Relaxed structures from a DFT study of interstitial H in amorphous In-Zn oxide (In:Zn = 5:1)

They can include metastable forms and reference structures, such as a clean host or a free molecule. Learned potentials proposed many of the starting structures, and made any amorphous part.

A periodic cell (HIn60O102Zn12, charge +1), relaxed in r2SCAN:
175
Lattice="13.2354 0 0 0 13.2354 0 0 0 13.2354" pbc="T T T"
O 10.93 2.984 0.121
O 3.371 4.323 0.188
In 6.73 6.191 0.388
Zn 13.212 6.337 0.363
O 0.731 11.7 0.456
In 7.701 13.081 0.592
O 8.3 1.88 0.655
O 5.612 0.007 0.784
In 12.875 3.044 0.819
O 9.025 8.541 0.819
O 4.783 6.956 0.856
O 11.271 10.491 0.879
O 6.61 4.111 1.137
In 4.086 9.015 1.131
O 11.186 6.244 1.179
O 0.178 1.021 1.28
O 1.617 6.353 1.283
In 11.128 8.457 1.268
O 3.499 2.044 1.514
Zn 4.808 3.554 1.463
O 3.953 11.097 1.539
In 12.106 12.371 1.468
O 1.739 9.429 1.724
O 6.287 9.4 1.789
Zn 2.403 4.738 1.943
In 1.928 11.458 2.184
O 10.537 0.098 2.387
O 0.956 3.596 2.397
O 7.825 12.101 2.428
In 7.787 2.955 2.465
O 6.983 6.621 2.531
In 8.072 8.42 2.617
In 4.557 0.603 2.651
In 1.664 1.636 2.844
O 11.501 3.599 2.781
In 1.35 7.66 2.836
O 4.108 4.718 2.91
In 10.504 5.515 2.999
O 12.405 8.152 3.002
In 4.958 6.561 3.077
O 2.644 13.066 3.133
O 3.519 8.039 3.191
In 6.201 11.015 3.175
O 13.226 11.782 3.261
O 5.898 2.256 3.375
O 8.745 4.522 3.456
In 10.822 1.788 3.572
O 9.498 7.317 3.769
In 9.422 12.261 3.84
O 8.713 1.68 3.861
O 13.036 1.687 4.041
O 10.456 10.459 4.006
In 12.533 9.988 4.158
In 13.026 3.874 4.313
O 0.989 5.842 4.322
O 7.676 9.641 4.256
O 5.462 12.753 4.264
O 3.061 2.15 4.39
Zn 4.41 3.473 4.414
In 7.887 6.027 4.616
O 4.978 10.067 4.631
O 1.121 8.758 4.685
In 6.969 0.973 4.819
O 11.462 5.41 4.894
O 5.898 6.666 5.045
In 3.128 9.135 5.014
In 12.896 13.1 5.065
O 10.817 0.236 5.152
In 12.701 7.086 5.192
In 9.572 9.104 5.34
O 8.053 12.52 5.446
In 6.295 8.678 5.678
O 3.828 4.747 5.767
O 11.621 8.704 5.83
O 13.043 11.143 5.928
Zn 4.978 11.519 6.003
Zn 2.294 1.972 6.096
O 8.226 7.731 6.144
O 11.233 2.977 6.182
O 0.867 3.493 6.2
In 1.877 5.347 6.224
O 1.257 0.375 6.303
O 6.409 2.321 6.341
Zn 10.187 4.582 6.296
O 8.179 4.941 6.419
O 4.074 8.056 6.548
O 3.14 10.664 6.555
In 10.218 1.25 6.918
In 4.819 6.088 6.984
O 0.268 6.5 7.05
O 6.553 10.121 7.078
In 1.539 11.809 7.158
O 9.799 10.322 7.264
In 11.953 10.063 7.428
In 7.959 11.668 7.372
O 5.565 12.552 7.553
In 5.248 1.32 7.699
O 3.323 1.991 7.808
In 12.802 2.835 7.769
O 12.08 0.871 7.871
In 7.236 3.629 7.862
O 10.299 5.759 7.912
In 8.35 6.663 7.906
Zn 3.641 9.286 7.987
O 8.988 0.082 8.095
O 2.845 5.71 8.088
O 9.204 2.85 8.223
O 6.182 7.154 8.245
O 5.289 4.487 8.503
In 12.122 6.42 8.587
O 0.004 11.291 8.562
O 11.531 8.556 8.905
Zn 6.673 9.183 8.863
O 2.762 12.29 8.965
In 3.284 3.834 9.089
O 1.206 2.821 9.203
Zn 4.743 11.806 9.217
O 6.58 1.901 9.255
O 12.118 4.219 9.298
O 7.897 5.153 9.371
O 2.299 9.004 9.411
In 9.662 9.779 9.408
O 4.912 9.874 9.364
O 7.79 10.864 9.436
O 8.382 8.101 9.461
In 2.208 0.983 9.644
In 9.931 4.323 9.644
In 11.88 13.005 9.647
In 8.673 1.359 9.73
In 2.151 6.908 9.658
In 5.965 5.944 10.029
In 1.383 10.991 10.147
O 0.145 6.76 10.226
O 10.658 11.434 10.221
O 10.727 1.331 10.379
O 3.698 2.248 10.48
O 0.58 13.132 10.548
O 4.179 7.031 10.606
Zn 5.472 1.293 10.761
O 2.339 5.023 10.763
In 0.44 4.05 10.861
O 10.55 6.021 10.918
Zn 7.393 11.992 10.92
O 5.445 12.578 10.891
In 12.164 8.325 10.987
In 3.962 9.141 11.088
O 8.936 3.115 11.168
O 13.158 10.106 11.314
In 8.908 7.242 11.415
O 10.181 8.988 11.468
O 8.148 0.441 11.596
O 2.711 10.778 11.757
O 5.901 5.044 11.878
O 7.023 7.738 12.098
O 2.894 0.332 12.324
O 0.988 2.474 12.278
In 10.482 11.057 12.279
In 10.054 1.417 12.381
In 7.326 3.484 12.438
O 5.556 2.155 12.517
In 3.52 6.147 12.504
O 5.234 10.022 12.542
In 0.793 0.283 12.603
In 3.18 2.405 12.605
O 12.777 4.762 12.629
O 2.784 8.201 12.644
O 8.268 11.28 12.653
In 10.595 4.947 12.796
O 8.576 5.475 12.826
In 4.279 12.005 12.755
O 11.343 12.984 12.752
In 1.094 9.632 12.972
O 12.716 8.102 13.055
In 7.221 9.55 13.112
H 5.652 1.377 13.153

A periodic cell (HIn60O102Zn12, charge -1), relaxed in r2SCAN:
175
Lattice="13.2354 0 0 0 13.2354 0 0 0 13.2354" pbc="T T T"
O 10.891 3.02 0.142
O 3.473 4.262 0.176
In 6.836 6.235 0.451
O 0.723 11.738 0.486
In 7.567 13.126 0.646
O 8.312 1.84 0.716
O 11.384 10.396 0.846
In 12.833 3.106 0.865
O 4.844 6.912 0.884
O 9.056 8.635 0.886
In 4.076 8.902 1.141
O 6.683 4.151 1.167
O 10.959 6.261 1.225
In 11.203 8.354 1.229
O 5.554 12.85 1.18
O 0.099 1.056 1.28
O 1.659 6.295 1.286
Zn 4.892 3.509 1.435
In 12.08 12.344 1.465
O 3.485 2.068 1.58
O 3.873 10.906 1.692
O 1.494 9.41 1.788
O 6.288 9.389 1.832
Zn 2.456 4.666 1.859
In 1.87 11.403 2.239
O 0.97 3.597 2.427
O 10.563 0.04 2.487
In 7.82 2.963 2.486
O 7.808 12.084 2.476
O 7.017 6.691 2.588
In 8.123 8.52 2.677
In 4.463 0.728 2.844
In 1.621 1.62 2.803
O 11.499 3.578 2.824
In 1.282 7.568 2.813
O 4.155 4.69 2.892
In 5.905 11.185 2.89
In 10.488 5.515 3.049
In 4.966 6.545 3.079
O 12.357 8.058 3.066
O 3.476 7.989 3.161
O 2.569 13.041 3.151
O 13.191 11.767 3.285
O 5.935 2.278 3.405
O 8.73 4.529 3.504
In 10.834 1.753 3.628
O 8.737 1.7 3.897
O 9.495 7.323 3.852
In 9.386 12.184 3.877
O 10.494 10.435 4.04
O 13.058 1.677 4.079
In 12.546 9.94 4.155
In 13.041 3.878 4.33
O 7.781 9.698 4.327
O 5.416 12.772 4.348
O 3.123 2.073 4.372
Zn 4.351 3.518 4.428
O 0.965 5.816 4.375
In 7.88 6.06 4.632
O 4.979 10.067 4.557
O 1.112 8.729 4.672
In 6.992 0.952 4.814
O 11.447 5.38 4.932
In 3.128 9.116 4.972
O 5.873 6.718 5.056
In 12.904 13.066 5.062
O 10.839 0.211 5.221
In 12.672 7.072 5.203
In 9.589 9.078 5.386
O 8.094 12.564 5.517
In 6.35 8.754 5.583
O 3.744 4.79 5.757
O 11.625 8.694 5.885
O 13.055 11.111 5.941
Zn 4.992 11.498 5.99
Zn 2.269 1.941 6.053
O 11.236 2.955 6.232
O 0.877 3.467 6.225
O 8.196 7.728 6.197
O 1.238 0.351 6.347
Zn 10.174 4.558 6.306
In 1.826 5.366 6.324
O 6.434 2.236 6.365
O 8.181 4.927 6.404
O 3.147 10.65 6.529
O 3.899 8.004 6.567
In 4.797 6.122 6.934
In 10.248 1.21 6.983
O 0.184 6.468 7.074
O 6.497 10.115 7.076
In 1.532 11.756 7.159
O 9.762 10.351 7.271
In 11.913 10.101 7.447
In 7.915 11.674 7.404
O 5.557 12.508 7.605
In 5.269 1.274 7.748
O 3.33 1.958 7.746
In 12.797 2.878 7.812
In 7.276 3.579 7.811
O 10.243 5.723 7.938
In 8.28 6.625 7.929
O 12.101 0.91 7.997
Zn 3.592 9.267 7.997
O 9.013 0.046 8.168
O 5.376 4.452 8.24
O 2.776 5.641 8.216
O 9.221 2.824 8.254
O 6.119 7.141 8.272
In 12.024 6.448 8.607
O 13.21 11.312 8.59
Zn 6.61 9.14 8.849
O 11.424 8.617 8.904
In 3.438 3.708 9.038
O 2.73 12.247 8.957
O 1.271 2.909 9.238
O 6.572 1.882 9.285
Zn 4.721 11.792 9.276
O 12.113 4.211 9.361
O 7.851 5.126 9.397
O 8.338 8.102 9.444
O 2.26 9.029 9.446
In 9.605 9.797 9.418
O 4.869 9.859 9.375
O 7.734 10.851 9.447
In 2.136 0.96 9.535
In 9.901 4.302 9.696
In 2.101 6.92 9.747
In 11.853 13.002 9.749
In 8.651 1.346 9.778
In 5.821 5.802 9.956
O 0.049 6.939 10.124
In 1.368 10.987 10.171
O 10.618 11.426 10.28
O 3.704 1.95 10.432
O 10.693 1.321 10.474
H 4.004 4.561 10.496
O 4.156 7.075 10.587
O 0.587 13.154 10.605
Zn 5.58 1.213 10.903
In 0.449 3.996 10.935
O 10.532 6.029 10.885
In 12.1 8.42 10.98
Zn 7.369 11.957 10.959
O 5.425 12.489 10.977
In 3.94 9.151 11.126
O 8.87 3.094 11.187
O 1.842 5.588 11.421
In 8.847 7.207 11.354
O 13.122 10.17 11.355
O 10.107 8.985 11.488
O 8.049 0.441 11.62
O 2.684 10.783 11.797
O 5.902 5.201 11.932
O 7.048 7.787 12.166
O 1.094 2.485 12.32
In 10.395 11.028 12.349
In 7.221 3.494 12.413
In 9.974 1.432 12.466
O 5.577 2.208 12.529
In 3.713 6.079 12.472
O 2.95 0.275 12.615
In 3.382 2.326 12.592
O 5.212 10.001 12.609
In 0.88 0.33 12.663
O 12.738 4.761 12.67
O 2.805 8.217 12.726
O 8.22 11.31 12.707
In 10.616 5.015 12.822
O 8.574 5.476 12.753
O 11.178 12.948 12.835
Zn 0.618 6.353 12.917
In 4.277 11.945 12.869
O 12.784 7.988 12.977
In 1.054 9.649 13.004
In 7.232 9.561 13.175

A periodic cell (HIn60O102Zn12, charge -1), relaxed in HSE06:
175
Lattice="13.2354 0 0 0 13.2354 0 0 0 13.2354" pbc="T T T"
O 10.888 3.032 0.124
O 3.521 4.276 0.168
In 6.847 6.231 0.445
O 0.732 11.749 0.487
O 8.35 1.779 0.714
In 7.575 13.101 0.652
O 11.4 10.394 0.828
In 12.815 3.096 0.877
O 4.859 6.925 0.877
O 9.09 8.676 0.912
O 6.722 4.142 1.131
In 4.073 8.904 1.133
O 5.568 12.812 1.133
O 10.957 6.261 1.237
In 11.221 8.357 1.231
O 0.101 1.06 1.271
O 1.64 6.306 1.316
Zn 4.936 3.503 1.472
In 12.087 12.333 1.452
O 3.493 2.102 1.594
O 3.887 10.89 1.705
Zn 2.456 4.662 1.803
O 1.513 9.416 1.775
O 6.308 9.39 1.847
In 1.885 11.403 2.228
In 7.864 2.928 2.443
O 0.977 3.59 2.419
O 7.808 12.081 2.485
O 10.621 0.001 2.552
O 7.015 6.696 2.584
In 8.143 8.498 2.672
In 4.498 0.703 2.763
In 1.624 1.619 2.801
O 11.507 3.554 2.837
In 1.286 7.589 2.823
O 4.175 4.726 2.877
In 5.906 11.171 2.89
In 10.472 5.48 3.037
In 4.98 6.581 3.07
O 12.365 8.08 3.067
O 2.601 13.061 3.077
O 6.035 2.125 3.228
O 3.486 7.995 3.162
O 13.222 11.756 3.282
O 8.698 4.535 3.459
In 10.852 1.732 3.651
O 8.777 1.718 3.901
O 9.489 7.297 3.855
In 9.395 12.158 3.88
O 13.073 1.679 4.09
O 10.522 10.438 4.065
In 12.569 9.943 4.165
In 13.054 3.88 4.329
O 7.839 9.688 4.31
O 5.407 12.748 4.313
O 3.072 2.071 4.402
Zn 4.01 3.659 4.432
O 0.925 5.816 4.406
In 7.881 6.051 4.625
O 4.998 10.03 4.583
O 1.134 8.744 4.651
In 7.009 0.934 4.752
O 11.425 5.359 4.914
In 3.145 9.082 4.996
In 12.901 13.048 5.042
O 5.884 6.768 5.059
In 12.626 7.055 5.184
O 10.862 0.225 5.261
In 9.623 9.064 5.382
O 8.091 12.548 5.492
In 6.432 8.786 5.565
O 3.641 4.939 5.761
O 11.639 8.691 5.884
O 13.046 11.106 5.944
Zn 4.978 11.503 5.972
Zn 2.21 1.932 6.093
O 8.229 7.729 6.203
O 1.229 0.311 6.321
O 6.471 2.201 6.327
O 11.24 2.961 6.304
O 0.856 3.491 6.255
Zn 10.182 4.566 6.33
O 8.182 4.937 6.391
In 1.747 5.422 6.4
O 3.138 10.636 6.531
O 3.728 7.935 6.622
In 4.797 6.164 6.915
In 10.28 1.211 7.02
O 0.097 6.491 7.081
O 6.535 10.121 7.07
In 1.526 11.741 7.156
O 9.785 10.346 7.279
In 7.954 11.672 7.385
In 11.925 10.088 7.45
O 5.52 12.513 7.583
In 5.273 1.274 7.689
O 3.342 1.967 7.748
In 7.264 3.576 7.77
In 12.789 2.893 7.852
In 8.272 6.628 7.933
O 10.23 5.726 7.966
Zn 3.56 9.255 8.014
O 12.112 0.922 8.062
O 9 0.065 8.154
O 5.355 4.468 8.166
O 9.196 2.83 8.268
O 2.688 5.596 8.288
O 6.113 7.151 8.261
O 0.007 11.269 8.584
In 12.001 6.445 8.656
Zn 6.617 9.159 8.844
O 11.426 8.625 8.918
In 3.434 3.701 9.032
O 2.704 12.264 8.959
O 6.542 1.885 9.244
O 1.261 2.891 9.259
Zn 4.703 11.792 9.25
O 12.113 4.213 9.395
O 7.813 5.113 9.358
O 8.347 8.098 9.45
In 9.617 9.795 9.422
O 4.861 9.855 9.371
O 7.761 10.855 9.433
O 2.261 9.016 9.492
In 2.126 0.962 9.56
In 9.867 4.303 9.697
In 8.622 1.354 9.769
In 2.089 6.917 9.788
In 11.846 13.016 9.799
In 5.796 5.782 9.914
O 0.038 6.957 10.146
In 1.378 10.989 10.175
O 10.654 11.407 10.299
O 3.675 1.962 10.449
O 10.654 1.31 10.488
H 4.076 4.55 10.466
O 4.158 7.073 10.591
O 0.583 13.155 10.636
Zn 5.566 1.213 10.876
O 10.508 6.005 10.882
Zn 7.351 11.956 10.945
In 0.462 3.989 10.957
In 12.116 8.457 10.984
O 5.408 12.486 10.954
In 3.941 9.15 11.125
O 8.837 3.103 11.181
O 1.85 5.581 11.441
In 8.858 7.221 11.361
O 13.161 10.168 11.365
O 10.12 8.985 11.486
O 8.028 0.438 11.585
O 2.698 10.789 11.794
O 5.926 5.237 11.904
O 7.089 7.804 12.209
O 1.118 2.486 12.33
In 7.192 3.525 12.371
In 10.37 11.027 12.364
In 9.95 1.443 12.463
O 5.582 2.225 12.493
In 3.742 6.084 12.463
In 3.404 2.338 12.604
O 5.213 9.989 12.61
In 0.93 0.34 12.684
O 2.985 0.285 12.655
O 12.744 4.748 12.685
O 2.817 8.222 12.727
O 8.204 11.306 12.704
In 10.623 5.027 12.824
O 8.592 5.507 12.753
In 4.29 11.932 12.843
Zn 0.613 6.352 12.936
O 11.097 12.942 12.878
O 12.786 7.997 12.977
In 1.069 9.648 13.007
In 7.231 9.569 13.2

A periodic cell (In60O102Zn12), relaxed in r2SCAN:
174
Lattice="13.2354 0 0 0 13.2354 0 0 0 13.2354" pbc="T T T"
O 10.9 3.022 0.135
O 3.523 4.291 0.248
In 6.822 6.22 0.424
O 0.777 11.768 0.479
In 7.528 13.159 0.572
O 8.312 1.867 0.668
O 9.049 8.603 0.792
O 11.398 10.393 0.806
In 12.841 3.131 0.873
O 4.863 6.942 0.881
In 4.054 8.928 1.126
O 5.509 12.882 1.073
O 6.668 4.159 1.154
O 1.692 6.299 1.248
O 10.964 6.257 1.189
In 11.214 8.35 1.186
O 0.102 1.072 1.275
In 12.09 12.339 1.442
O 3.463 2.011 1.523
Zn 4.896 3.49 1.53
O 1.576 9.403 1.737
O 3.902 10.931 1.681
O 6.3 9.391 1.783
Zn 2.463 4.684 1.906
In 1.891 11.392 2.249
O 10.563 0.045 2.445
O 0.981 3.606 2.439
O 7.767 12.143 2.422
In 7.845 2.978 2.451
O 7.018 6.692 2.59
In 8.142 8.514 2.603
In 4.458 0.715 2.826
In 1.613 1.622 2.812
O 11.519 3.59 2.815
In 1.288 7.574 2.777
In 5.897 11.183 2.84
O 4.156 4.7 2.969
In 10.511 5.525 3.029
O 12.373 8.067 3.017
In 4.974 6.565 3.067
O 2.569 13.045 3.142
O 3.476 7.987 3.156
O 5.935 2.277 3.339
O 13.201 11.766 3.253
O 8.747 4.54 3.488
In 10.846 1.753 3.588
O 9.507 7.34 3.794
In 9.367 12.193 3.819
O 8.744 1.714 3.864
O 10.518 10.468 3.994
O 13.057 1.682 4.074
In 12.562 9.948 4.133
O 7.836 9.74 4.235
O 3.151 2.075 4.347
O 5.423 12.757 4.312
In 13.044 3.876 4.363
O 1.002 5.825 4.37
Zn 4.375 3.515 4.498
In 7.888 6.069 4.607
O 1.113 8.742 4.623
O 4.975 10.025 4.555
In 6.996 0.971 4.772
O 11.462 5.401 4.92
In 3.126 9.059 5.002
In 12.89 13.054 5.044
O 5.854 6.772 5.074
O 10.83 0.222 5.181
In 12.701 7.083 5.184
In 9.636 9.094 5.322
In 6.456 8.795 5.496
O 8.087 12.575 5.47
O 11.649 8.707 5.846
O 3.791 4.688 5.929
O 13.084 11.112 5.925
Zn 2.29 1.922 6.035
Zn 5 11.464 5.965
O 8.25 7.74 6.138
O 11.276 2.976 6.213
O 0.934 3.496 6.237
O 1.261 0.336 6.259
O 6.41 2.305 6.309
Zn 10.182 4.557 6.299
In 1.869 5.443 6.322
O 8.159 4.952 6.402
O 3.533 7.793 6.634
O 3.159 10.608 6.557
In 10.256 1.235 6.94
In 4.831 6.151 6.954
O 6.531 10.106 7.026
O 0.218 6.521 7.067
O 9.789 10.351 7.239
In 1.569 11.801 7.166
In 11.949 10.101 7.422
In 7.945 11.68 7.36
O 5.596 12.471 7.556
In 5.319 1.23 7.673
O 3.371 1.849 7.713
In 12.853 2.834 7.799
In 7.242 3.615 7.834
O 12.097 0.888 7.945
O 10.276 5.732 7.914
In 8.336 6.659 7.89
Zn 3.519 9.199 7.995
O 9.01 0.073 8.12
O 9.215 2.853 8.215
O 6.151 7.192 8.223
O 2.687 5.546 8.314
O 5.321 4.518 8.428
In 12.066 6.435 8.597
O 0.008 11.314 8.572
In 3.376 3.658 8.809
Zn 6.628 9.176 8.809
O 11.467 8.611 8.882
O 2.755 12.284 8.994
O 6.593 1.887 9.219
Zn 4.729 11.764 9.215
O 1.287 2.804 9.251
O 12.148 4.201 9.324
O 4.851 9.827 9.318
O 7.875 5.164 9.36
O 8.359 8.108 9.427
In 9.63 9.801 9.382
O 7.744 10.856 9.404
O 2.245 9.012 9.504
In 8.679 1.362 9.74
In 9.924 4.305 9.664
In 11.868 13.01 9.713
In 2.281 0.947 9.83
In 2.091 6.906 9.781
In 5.945 5.953 9.996
O 0.049 6.886 10.177
In 1.367 11.012 10.174
O 10.622 11.44 10.245
O 10.711 1.337 10.445
O 3.774 2.329 10.409
O 4.165 7.028 10.568
O 0.565 13.147 10.622
Zn 5.612 1.289 10.846
In 0.461 3.965 10.902
O 10.534 6.019 10.872
Zn 7.377 11.978 10.904
O 5.428 12.554 10.881
In 12.124 8.428 10.959
In 3.942 9.142 11.095
O 8.874 3.108 11.155
O 13.12 10.187 11.35
O 1.941 5.473 11.372
In 8.881 7.232 11.36
O 10.133 8.995 11.455
O 8.059 0.453 11.58
O 2.693 10.79 11.799
O 5.833 5.146 11.886
O 7.018 7.756 12.091
O 2.945 0.357 12.171
O 1.118 2.5 12.326
In 10.396 11.043 12.316
In 9.993 1.438 12.438
In 7.224 3.479 12.405
O 5.597 2.167 12.524
In 3.706 6.097 12.508
O 5.211 10.034 12.549
In 3.411 2.402 12.6
O 12.749 4.754 12.635
In 0.87 0.36 12.663
O 8.555 5.475 12.729
O 2.821 8.204 12.687
O 8.21 11.308 12.654
In 10.611 5.003 12.796
In 4.272 11.999 12.758
O 11.198 12.953 12.81
Zn 0.616 6.327 12.899
O 12.817 7.986 12.956
In 1.059 9.664 12.983
In 7.211 9.555 13.104

A periodic cell (HIn60O102Zn12, charge +1), relaxed in r2SCAN:
175
Lattice="13.2354 0 0 0 13.2354 0 0 0 13.2354" pbc="T T T"
O 10.921 2.992 0.118
O 3.345 4.303 0.14
Zn 13.229 6.304 0.342
In 6.813 6.239 0.412
O 0.748 11.725 0.431
O 8.28 1.845 0.681
In 7.598 13.1 0.665
H 3.433 1.232 0.812
In 12.884 3.051 0.757
O 9.034 8.554 0.837
O 4.823 6.906 0.853
O 11.333 10.444 0.862
O 6.668 4.143 1.106
In 4.082 8.911 1.125
O 0.164 1.034 1.207
Zn 4.865 3.48 1.213
O 11.194 6.209 1.155
O 5.571 12.897 1.214
O 1.605 6.314 1.295
In 11.135 8.421 1.276
In 12.094 12.368 1.429
O 3.522 1.941 1.537
O 1.619 9.39 1.724
O 3.899 10.931 1.655
O 6.293 9.392 1.781
Zn 2.433 4.709 1.903
In 1.884 11.399 2.202
O 10.567 0.067 2.444
O 0.982 3.555 2.358
In 7.787 2.965 2.46
O 7.013 6.67 2.538
O 7.843 12.029 2.456
In 8.085 8.509 2.645
In 1.568 1.572 2.818
O 11.51 3.571 2.772
O 4.178 4.618 2.778
In 1.343 7.616 2.844
In 5.931 11.187 2.877
In 4.481 0.727 3.02
In 10.506 5.501 2.981
O 12.394 8.092 3.034
In 4.978 6.484 3.059
O 2.584 13.03 3.14
O 3.523 7.965 3.157
O 13.215 11.777 3.248
O 8.744 4.528 3.445
O 5.937 2.298 3.467
In 10.82 1.768 3.605
O 9.528 7.315 3.749
O 8.723 1.705 3.86
In 9.41 12.196 3.853
O 10.511 10.441 4.015
O 13.049 1.661 4.057
In 12.564 9.959 4.144
O 3.138 2.099 4.287
In 13.032 3.88 4.259
O 0.973 5.831 4.296
O 7.783 9.676 4.306
Zn 4.458 3.512 4.379
O 5.498 12.776 4.416
O 5.018 10.094 4.522
In 7.915 6.051 4.601
O 1.162 8.765 4.665
In 7.042 0.997 4.894
O 11.452 5.373 4.885
In 3.184 9.147 4.946
O 5.914 6.678 5.018
In 12.893 13.065 5.071
O 10.839 0.212 5.181
In 12.667 7.06 5.173
In 9.605 9.09 5.351
O 8.168 12.602 5.539
In 6.342 8.73 5.58
O 3.829 4.792 5.679
O 11.647 8.691 5.856
O 13.072 11.112 5.915
Zn 2.283 1.94 5.971
Zn 5.072 11.493 6.015
O 0.885 3.473 6.116
O 8.236 7.717 6.137
O 11.201 2.931 6.16
In 1.872 5.348 6.185
Zn 10.165 4.548 6.278
O 1.241 0.37 6.358
O 6.418 2.295 6.411
O 8.171 4.928 6.404
O 4.099 8.078 6.507
O 3.201 10.662 6.509
In 10.214 1.188 6.945
In 4.838 6.119 6.923
O 0.249 6.455 7.022
O 6.543 10.136 7.045
In 1.564 11.737 7.103
O 9.822 10.312 7.288
In 11.972 10.054 7.445
In 7.967 11.669 7.409
O 3.337 2.001 7.636
O 5.607 12.54 7.63
In 12.774 2.851 7.691
In 5.262 1.3 7.793
O 12.076 0.889 7.942
In 7.243 3.623 7.869
O 10.297 5.733 7.896
In 8.356 6.65 7.886
O 2.858 5.72 8.028
Zn 3.671 9.289 7.961
O 9.034 0.04 8.186
O 9.209 2.834 8.234
O 6.188 7.166 8.225
O 5.293 4.504 8.454
O 0.025 11.294 8.546
In 12.12 6.399 8.573
Zn 6.673 9.176 8.831
O 11.562 8.521 8.915
O 2.767 12.254 8.907
In 3.301 3.801 8.954
O 1.204 2.863 9.071
In 2.105 0.973 9.307
O 6.584 1.918 9.317
O 12.109 4.202 9.265
Zn 4.747 11.81 9.27
O 7.89 5.156 9.372
O 8.399 8.096 9.43
O 2.315 9.007 9.389
In 9.681 9.776 9.418
O 4.92 9.875 9.365
O 7.791 10.839 9.454
In 9.928 4.313 9.64
In 2.183 6.891 9.626
In 11.868 13.026 9.723
In 8.663 1.367 9.76
In 5.955 5.971 9.982
In 1.398 10.986 10.128
O 3.697 2.048 10.231
O 0.192 6.677 10.213
O 10.694 11.409 10.257
O 10.691 1.328 10.461
O 4.161 7.063 10.547
O 0.643 13.148 10.545
O 2.439 4.902 10.696
In 0.45 4.079 10.784
Zn 5.624 1.228 10.941
O 10.581 6.027 10.885
Zn 7.38 11.969 10.935
In 12.173 8.272 10.985
O 5.417 12.525 10.986
In 3.947 9.174 11.088
O 8.905 3.139 11.191
O 13.212 10.035 11.275
In 8.907 7.24 11.371
O 10.183 8.973 11.463
O 7.995 0.479 11.599
O 2.719 10.845 11.772
O 5.826 5.18 11.877
O 7.034 7.767 12.083
O 1.059 2.482 12.174
In 3.246 2.6 12.197
In 10.418 11.025 12.318
In 7.216 3.499 12.363
In 3.676 6.117 12.442
In 9.966 1.416 12.45
O 5.433 2.358 12.473
In 0.965 0.308 12.593
O 12.79 4.739 12.58
O 2.815 8.184 12.645
O 5.209 10.005 12.582
O 8.23 11.304 12.675
O 3.056 0.473 12.756
In 10.586 4.938 12.761
O 8.582 5.514 12.751
O 11.185 12.952 12.799
In 4.309 11.979 12.873
O 12.712 8.061 13.037
In 1.083 9.617 12.967
In 7.221 9.552 13.117
